Relaxed point defects in KB4CN3 (Pmm2)

Each is one defect in a periodic cell, named by the atoms that it adds and removes. Nearby atoms may have rearranged, and its site needn't be the most stable one. Unless it was free, the lattice is the bulk crystal's, which may come from another functional.

One N vacancy (B32C8K8N23, net moment 1 μB), relaxed in r2SCAN:
71
Lattice="0 5.3345 -8.8599 0 -5.3345 -8.8599 -10.246 -16.0035 0" pbc="T T T"
B -5.116 -8.002 -16.373
C -5.106 -8.002 -14.881
N -2.605 -2.667 -14.888
B -8.808 -13.336 -14.18
B -6.418 -8.002 -14.153
B -3.792 -8.002 -14.152
B -1.331 -2.667 -14.152
K -10.154 -15.991 -13.325
K -5.215 -10.681 -13.325
N -8.905 -13.336 -12.692
N -6.42 -8.002 -12.675
N -3.808 -8.002 -12.676
N -1.315 -2.667 -12.676
B -10.224 -13.336 -11.962
B -7.685 -13.336 -11.896
B -5.115 -8.002 -11.946
B -2.578 -2.667 -11.924
B -0.008 -2.667 -11.946
C -10.245 -18.671 -10.45
C -10.235 -13.336 -10.464
N -7.685 -8.002 -10.455
C -5.124 -8.002 -10.45
N -2.556 -8.002 -10.462
N -2.567 -2.667 -10.462
N -7.685 -13.336 -10.442
B -8.938 -18.671 -9.721
B -8.943 -13.336 -9.714
B -6.426 -13.336 -9.714
B -6.431 -8.002 -9.721
B -3.817 -8.002 -9.725
B -3.826 -2.667 -9.729
B -1.306 -2.667 -9.725
B -1.297 2.667 -9.729
K -10.221 -16.003 -8.832
K -10.221 -10.67 -8.832
K -5.148 -10.67 -8.832
K -5.148 -5.334 -8.832
N -8.935 -18.671 -8.228
N -8.948 -13.336 -8.238
N -6.421 -13.336 -8.238
N -6.434 -8.002 -8.228
N -3.83 -8.002 -8.246
N -3.817 -2.667 -8.248
N -1.293 -2.667 -8.246
N -1.306 2.667 -8.248
B -10.238 -18.671 -7.522
B -7.685 -13.336 -7.482
B -7.685 -8.002 -7.486
B -5.131 -8.002 -7.522
B -2.572 -8.002 -7.489
B -2.551 -2.667 -7.489
B -0.007 2.667 -7.513
C -10.149 -18.671 -6.035
N -7.685 -13.336 -6.022
C -5.22 -8.002 -6.035
N -2.518 -2.667 -6.028
C -0.017 2.667 -6.022
B -8.951 -13.336 -5.293
B -6.561 -8.002 -5.32
B -3.883 -8.002 -5.299
B -1.24 -2.667 -5.299
K -10.154 -16.016 -4.465
K -5.215 -10.657 -4.465
N -8.949 -13.336 -3.815
N -6.464 -8.002 -3.833
N -3.849 -8.002 -3.826
N -1.274 -2.667 -3.826
B -7.685 -13.336 -3.06
B -5.145 -8.002 -3.102
B -2.545 -2.667 -3.064
C -5.134 -8.002 -1.604
